Relaxed structures: R-3 Y6WO12(11-20) on F-43m AlP(110)

2 cells of Y6WO12(11-20) on 5 of AlP(110), with [0001] along [1-11]; the film is strained by +1.8% and −0.8% in the plane and −0.1% along its normal. The learned potential PET-MAD placed the film on the substrate, for up to three pairs of terminations. DFT then relaxed up to 6 Å on each side of the interface, with the rest of the substrate held and the rest of the film rigid, and the same atoms of each slab alone.

The interface (50 Al, 96 O, 50 P, 8 W and 48 Y atoms), relaxed in r2SCAN+rVV10:
252
Lattice="-7.7267 5.4636 0 -3.8633 -10.9272 0 0 0 51.84" pbc="T T F"
P -3.868 -9.705 6.614
P -7.732 -4.241 6.614
P -3.868 -4.241 6.614
P -7.732 1.223 6.614
P -3.868 1.223 6.614
Al -5.799 -8.601 7.221
Al -9.663 -3.137 7.221
Al -5.799 -3.137 7.221
Al -1.936 -3.137 7.221
Al -5.799 2.326 7.221
Al -3.864 -10.924 8.636
Al -7.728 -5.461 8.636
Al -3.864 -5.461 8.636
Al -7.728 0.003 8.636
Al -3.864 0.003 8.636
P -5.797 -6.829 8.73
P -9.66 -1.365 8.73
P -5.797 -1.365 8.73
P -1.934 -1.365 8.73
P -5.797 4.099 8.73
P -3.863 -9.585 10.629
P -7.727 -4.122 10.629
P -3.863 -4.122 10.629
P -7.727 1.342 10.629
P -3.863 1.342 10.629
Al -5.794 -8.21 10.668
Al -9.657 -2.747 10.668
Al -5.794 -2.747 10.668
Al -1.93 -2.747 10.668
Al -5.794 2.717 10.668
P -5.795 -6.83 12.576
Al -7.727 -5.464 12.576
Al -3.863 -5.464 12.576
P -9.658 -1.366 12.576
P -5.795 -1.366 12.576
P -1.932 -1.366 12.576
Al -7.727 0 12.576
Al -3.863 0 12.576
Al 0 0 12.576
P -5.795 4.098 12.576
P -3.863 -9.561 14.507
Al -5.795 -8.195 14.507
P -7.727 -4.098 14.507
P -3.863 -4.098 14.507
Al -9.658 -2.732 14.507
Al -5.795 -2.732 14.507
Al -1.932 -2.732 14.507
P -7.727 1.366 14.507
P -3.863 1.366 14.507
Al -5.795 2.732 14.507
P -5.795 -6.83 16.439
Al -7.727 -5.464 16.439
Al -3.863 -5.464 16.439
P -9.658 -1.366 16.439
P -5.795 -1.366 16.439
P -1.932 -1.366 16.439
Al -7.727 0 16.439
Al -3.863 0 16.439
Al 0 0 16.439
P -5.795 4.098 16.439
P -3.863 -9.561 18.371
Al -5.795 -8.195 18.371
P -7.727 -4.098 18.371
P -3.863 -4.098 18.371
Al -9.658 -2.732 18.371
Al -5.795 -2.732 18.371
Al -1.932 -2.732 18.371
P -7.727 1.366 18.371
P -3.863 1.366 18.371
Al -5.795 2.732 18.371
P -5.802 -6.865 20.315
Al -11.569 -5.476 20.3
Al -7.74 -5.48 20.254
Al -3.865 -5.478 20.263
P -9.667 -1.364 20.313
P -5.8 -1.361 20.292
P -1.906 -1.383 20.321
Al -7.726 0.022 20.349
Al -3.858 -0.021 20.295
P -5.788 4.046 20.353
P -3.837 -4.02 22.134
P -7.782 -3.948 22.084
P -3.852 -9.576 22.269
Al -5.828 -8.265 22.262
Al -5.788 -2.675 22.276
Al -1.837 -2.749 22.282
Al -9.721 -2.622 22.342
P -3.876 1.28 22.299
Al -5.805 2.665 22.333
P -7.699 1.267 22.38
Al -7.781 -5.743 23.458
Al -3.847 -5.76 23.627
Al -3.92 -0.507 23.849
Al -7.675 5.109 23.871
P -5.852 -6.801 24.075
P -1.886 -1.524 24.33
P -5.699 3.985 24.339
P -5.773 -1.707 24.374
P -9.73 -1.424 24.378
Al -7.61 -0.229 24.35
O -7.568 0.491 25.917
Y -1.727 -3.701 26.5
Y -7.338 -6.669 26.631
O -5.625 -8.121 26.803
O -5.891 -5.344 27.306
O -3.444 -2.596 27.296
Y -4.095 -6.683 27.369
O -9.089 -5.359 27.367
Y -6.077 1.599 27.377
O -7.949 2.805 27.39
O -4.471 -0.034 27.577
O -2.202 -5.427 27.686
O -10.247 -2.827 27.677
O -4.305 2.733 27.823
Y -8.316 -1.712 27.905
Y -2.472 1.105 27.925
O -4.069 -10.487 28.196
O -6.074 -2.128 28.185
W -10.087 -4.495 28.628
W -4.33 -1.68 28.613
O -8.26 -3.617 29.175
O -2.516 -0.927 29.176
O -4.332 -6.157 29.425
Y -6.108 -4.539 29.387
O -6.324 2.03 29.438
Y -8.056 3.662 29.43
O -9.945 -6.029 29.834
O -4.186 -3.266 29.772
O -8.33 -0.776 29.786
O -6.405 -8.971 29.85
Y -2.564 -5.032 30.086
Y -4.513 3.142 30.133
O -10.659 -3.543 30.31
O -4.891 -0.77 30.302
O -6.806 -6.371 30.605
O -8.743 1.818 30.638
Y -4.867 -7.647 30.929
Y -6.809 0.546 30.945
Y -8.517 -2.573 31.211
Y -2.726 0.166 31.22
O -6.57 -3.815 31.457
O -0.788 -1.077 31.468
O -2.656 -6.66 31.889
O -4.587 1.535 31.889
Y -10.832 -5.104 32.042
Y -5.037 -2.372 32.042
O -5.077 -9.389 32.241
O -7.009 -1.193 32.241
O -9.266 -6.903 32.405
O -3.471 -4.171 32.405
Y -7.291 -5.566 32.66
O -9.01 -4.029 32.719
Y -1.496 -2.835 32.66
O -3.215 -1.297 32.719
O -5.058 -6.409 32.979
O -6.989 1.786 32.979
W -3.311 -5.774 33.487
W -5.242 2.421 33.487
O -7.358 -7.871 33.994
O -9.29 0.325 33.994
Y -5.123 -8.714 34.315
O -11.131 -4.789 34.255
O -5.336 -2.058 34.255
Y -7.054 -0.519 34.315
O -3.151 -7.378 34.568
O -5.082 0.818 34.568
O -7.34 -4.892 34.734
O -1.544 -2.16 34.734
Y -9.309 -3.715 34.934
Y -3.514 -0.983 34.934
O -3.965 -4.89 35.088
O -5.896 3.305 35.088
O -7.773 -2.286 35.517
O -1.978 0.446 35.517
Y -5.855 -3.536 35.767
Y -7.786 4.659 35.767
Y -7.527 -6.647 36.069
Y -1.732 -3.915 36.069
O -5.607 -7.897 36.319
O -7.539 0.298 36.319
O -9.416 -5.295 36.751
O -3.621 -2.563 36.751
Y -4.071 -6.47 36.904
Y -6.002 1.726 36.904
O -6.043 -5.291 37.104
O -7.975 2.904 37.104
O -10.232 -2.805 37.268
O -4.436 -0.074 37.268
Y -8.257 -1.469 37.523
Y -2.462 1.263 37.523
O -2.249 -5.395 37.582
O -4.181 2.801 37.582
O -4.092 -10.507 37.842
O -6.024 -2.311 37.842
W -10.071 -4.408 38.35
W -4.276 -1.676 38.35
O -8.324 -3.773 38.856
O -2.529 -1.041 38.856
O -4.37 -6.155 39.118
O -6.302 2.04 39.118
Y -6.089 -4.616 39.178
Y -8.02 3.579 39.178
O -9.912 -6.012 39.431
O -4.117 -3.28 39.431
O -6.374 -8.99 39.596
O -8.305 -0.795 39.596
Y -2.548 -5.081 39.797
Y -4.48 3.115 39.797
O -10.725 -3.525 39.95
O -4.93 -0.793 39.95
O -6.808 -6.373 40.38
O -8.739 1.822 40.38
Y -4.852 -7.605 40.649
Y -6.784 0.591 40.649
Y -8.501 -2.528 40.883
Y -2.706 0.204 40.883
O -6.557 -3.809 41.203
O -0.762 -1.077 41.203
O -2.727 -6.669 41.544
O -4.659 1.526 41.544
Y -10.792 -5.146 41.719
Y -4.997 -2.414 41.719
O -5.046 -9.418 42.028
O -9.231 -6.902 42.044
O -3.436 -4.17 42.044
O -6.978 -1.223 42.028
Y -7.263 -5.667 42.446
O -8.99 -4.026 42.361
Y -1.468 -2.935 42.446
O -3.195 -1.294 42.361
O -5.108 -6.525 42.672
O -7.04 1.67 42.672
W -3.313 -5.725 43.247
W -5.245 2.47 43.247
O -7.369 -7.97 43.625
O -9.301 0.226 43.625
Y -5.114 -8.585 43.971
Y -7.046 -0.389 43.971
O -11.006 -4.729 44.062
O -5.211 -1.997 44.062
O -3.177 -7.367 44.245
O -5.109 0.828 44.245
Y -9.217 -3.435 44.375
Y -3.422 -0.703 44.375
O -7.447 -4.802 44.517
O -4.238 -4.818 44.541
O -1.652 -2.07 44.517
O -6.17 3.377 44.541
Y -5.994 -3.544 45.241
Y -7.926 4.652 45.241
O -7.668 -2.103 45.265
O -1.873 0.629 45.265

The strained slab of R-3 Y6WO12(11-20) alone (96 O, 8 W and 48 Y atoms), relaxed in r2SCAN+rVV10:
152
Lattice="-7.7267 5.4636 0 -3.8633 -10.9272 0 0 0 32" pbc="T T F"
O -5.704 -8.09 6.648
O -7.636 0.105 6.648
Y -7.393 -6.651 6.685
Y -1.598 -3.919 6.685
O -9.128 -5.37 7.373
O -5.936 -5.401 7.407
O -3.334 -2.639 7.373
O -7.868 2.795 7.407
Y -4.159 -6.769 7.558
Y -6.09 1.427 7.558
O -10.191 -2.817 7.669
O -4.396 -0.086 7.669
O -2.373 -5.467 7.864
O -4.304 2.728 7.864
Y -8.259 -1.613 7.951
Y -2.464 1.119 7.951
O -4.069 -10.405 8.281
O -6 -2.21 8.281
W -10.053 -4.468 8.68
W -4.258 -1.736 8.68
O -8.261 -3.663 9.249
O -2.466 -0.931 9.249
Y -6.105 -4.527 9.48
Y -8.036 3.669 9.48
O -4.384 -6.162 9.561
O -6.315 2.034 9.561
O -6.385 -8.963 9.886
O -9.932 -6.023 9.871
O -4.137 -3.291 9.871
O -8.316 -0.767 9.886
Y -2.576 -5.048 10.204
Y -4.507 3.148 10.204
O -10.649 -3.521 10.371
O -4.854 -0.789 10.372
O -6.816 -6.376 10.707
O -8.748 1.819 10.707
Y -4.875 -7.656 11.043
Y -6.806 0.539 11.043
Y -8.515 -2.581 11.275
Y -2.72 0.151 11.275
O -6.563 -3.815 11.536
O -0.768 -1.083 11.536
O -2.646 -6.665 11.97
O -4.578 1.531 11.97
Y -10.822 -5.108 12.123
Y -5.027 -2.376 12.123
O -5.068 -9.393 12.323
O -6.999 -1.198 12.323
O -9.256 -6.907 12.487
O -3.461 -4.176 12.487
Y -7.282 -5.571 12.742
Y -1.487 -2.839 12.742
O -9 -4.033 12.8
O -3.205 -1.301 12.8
O -5.048 -6.413 13.061
O -6.98 1.782 13.061
W -3.301 -5.778 13.569
W -5.233 2.417 13.569
O -7.349 -7.875 14.075
O -9.28 0.32 14.075
O -11.121 -4.794 14.336
O -5.326 -2.062 14.336
Y -5.113 -8.718 14.396
Y -7.045 -0.523 14.396
O -3.141 -7.382 14.65
O -5.073 0.813 14.65
O -7.33 -4.896 14.815
O -1.535 -2.165 14.815
Y -9.3 -3.719 15.015
Y -3.505 -0.987 15.015
O -3.955 -4.895 15.169
O -5.887 3.301 15.169
O -7.764 -2.29 15.599
O -1.969 0.441 15.599
Y -5.845 -3.541 15.848
Y -7.777 4.655 15.848
Y -7.518 -6.651 16.151
Y -1.723 -3.919 16.151
O -5.598 -7.902 16.401
O -7.529 0.294 16.401
O -9.407 -5.299 16.833
O -3.612 -2.567 16.833
Y -4.061 -6.474 16.986
Y -5.993 1.722 16.986
O -6.034 -5.295 17.186
O -7.965 2.9 17.186
O -10.222 -2.81 17.349
O -4.427 -0.078 17.349
Y -8.248 -1.473 17.605
Y -2.453 1.259 17.605
O -2.24 -5.399 17.663
O -4.171 2.796 17.663
O -4.082 -10.511 17.923
O -6.014 -2.316 17.923
W -10.062 -4.412 18.431
W -4.267 -1.681 18.431
O -8.315 -3.777 18.938
O -2.519 -1.046 18.938
O -4.361 -6.16 19.199
O -6.292 2.036 19.199
Y -6.079 -4.621 19.259
Y -8.011 3.575 19.259
O -9.902 -6.016 19.512
O -4.107 -3.285 19.512
O -6.364 -8.994 19.678
O -8.296 -0.799 19.678
Y -2.539 -5.085 19.878
Y -4.47 3.11 19.878
O -10.716 -3.529 20.032
O -4.921 -0.797 20.032
O -6.798 -6.378 20.462
O -8.73 1.818 20.462
Y -4.843 -7.609 20.73
Y -6.774 0.587 20.73
Y -8.492 -2.533 20.965
Y -2.697 0.199 20.965
O -6.548 -3.813 21.284
O -0.753 -1.081 21.284
O -2.718 -6.674 21.625
O -4.65 1.522 21.625
Y -10.782 -5.151 21.8
Y -4.987 -2.419 21.8
O -5.037 -9.422 22.11
O -9.221 -6.906 22.125
O -3.426 -4.174 22.125
O -6.969 -1.227 22.11
O -8.98 -4.03 22.442
O -3.185 -1.298 22.442
Y -7.254 -5.671 22.527
Y -1.459 -2.939 22.527
O -5.099 -6.53 22.753
O -7.03 1.666 22.753
W -3.304 -5.73 23.328
W -5.235 2.466 23.328
O -7.36 -7.974 23.707
O -9.292 0.222 23.707
Y -5.105 -8.589 24.053
O -10.997 -4.733 24.144
O -5.202 -2.002 24.144
Y -7.036 -0.394 24.053
O -3.168 -7.371 24.327
O -5.099 0.824 24.327
Y -9.207 -3.44 24.456
Y -3.412 -0.708 24.456
O -7.438 -4.806 24.599
O -4.229 -4.823 24.623
O -1.643 -2.075 24.599
O -6.16 3.373 24.623
Y -5.984 -3.548 25.323
O -7.658 -2.107 25.346
O -1.863 0.625 25.346
Y -7.916 4.647 25.323
